Relaxed point defects in YAlO3 (Ia-3)

Each is one defect in a periodic cell, named by the atoms that it adds and removes. Nearby atoms may have rearranged, and its site needn't be the most stable one. Unless it was free, the lattice is the bulk crystal's, which may come from another functional.

One interstitial H atom (Al16HO48Y16, net moment 1 μB), relaxed in r2SCAN with the lattice free:
81
Lattice="6.1821 6.1415 -6.1678 6.1413 6.1623 6.1477 6.1721 -6.1724 6.1269" pbc="T T T"
Al 6.198 6.124 -6.14
O 7.267 3.839 -3.555
Y 3.137 3.084 -3.071
Y 9.252 3.067 -3.052
Y 7.682 6.077 -2.974
O 9.889 5.036 -2.218
O 5.743 5.582 -1.802
Y 6.226 3.169 -1.517
H 11.095 4.64 -1.215
O 8.48 2.595 -1.052
O 10.038 8.824 -1.07
O 3.837 3.497 -1.039
O 11.782 4.297 -0.567
O 7.961 6.593 -0.591
Al 6.189 0 -0.032
Y 3.119 1.485 0.009
Al 9.293 1.458 0.008
Y 8.966 4.64 -0.004
Al 9.272 7.645 0.004
O 5.574 1.824 0.346
O 11.721 10.479 0.336
O 6.705 4.354 0.424
O 10.505 6.465 0.544
O 1.844 -0.369 0.57
O 8.031 0.337 0.596
O 10.057 2.684 1.04
Y 12.338 2.997 1.504
Al 6.126 3.06 1.496
Al 12.321 9.238 1.458
O 5.833 -0.587 1.814
O 11.996 0.573 1.818
O 12.697 5.544 1.769
O 9.67 -1.069 2.282
O 3.476 1.037 2.34
O 8.804 5.105 2.315
O 11.27 8.459 2.642
O 7.232 2.317 2.655
O 5.064 3.825 2.686
Y 7.696 -0.001 3.044
Al 13.824 6.131 3.045
Y 10.826 6.156 3.042
Al 4.723 0.035 3.055
Al 10.84 0.01 3.051
Y 15.402 3.029 3.055
Y 9.248 3.092 3.055
Al 7.634 6.177 3.08
O 7.27 -2.351 3.426
O 11.268 3.852 3.442
O 13.372 2.304 3.452
O 9.642 1.072 3.813
O 15.017 5.06 3.805
O 8.826 7.239 3.846
O 5.846 0.625 4.315
O 6.499 5.57 4.315
O 12.687 6.698 4.286
Al 6.264 -3.215 4.573
Y 6.163 3.11 4.635
Al 12.319 3.082 4.638
O 8.479 3.472 5.076
O 10.487 5.781 5.546
O 16.673 6.499 5.54
O 7.994 -0.352 5.561
O 6.782 -4.35 5.792
O 11.691 1.844 5.766
O 12.927 4.312 5.774
Al 12.282 0.025 6.138
Y 9.247 1.513 6.15
Y 15.415 4.639 6.12
Al 9.233 -1.499 6.15
Al 6.2 0.106 6.173
Al 9.233 4.663 6.153
O 6.759 1.862 6.508
O 10.474 -0.357 6.756
O 8.452 -2.691 7.207
O 14.672 2.668 7.189
O 9.999 3.485 7.235
Y 12.321 3.082 7.617
O 12.678 0.612 7.958
O 8.827 1.073 8.46
Y 10.804 -0.016 9.201
O 11.249 2.276 9.596
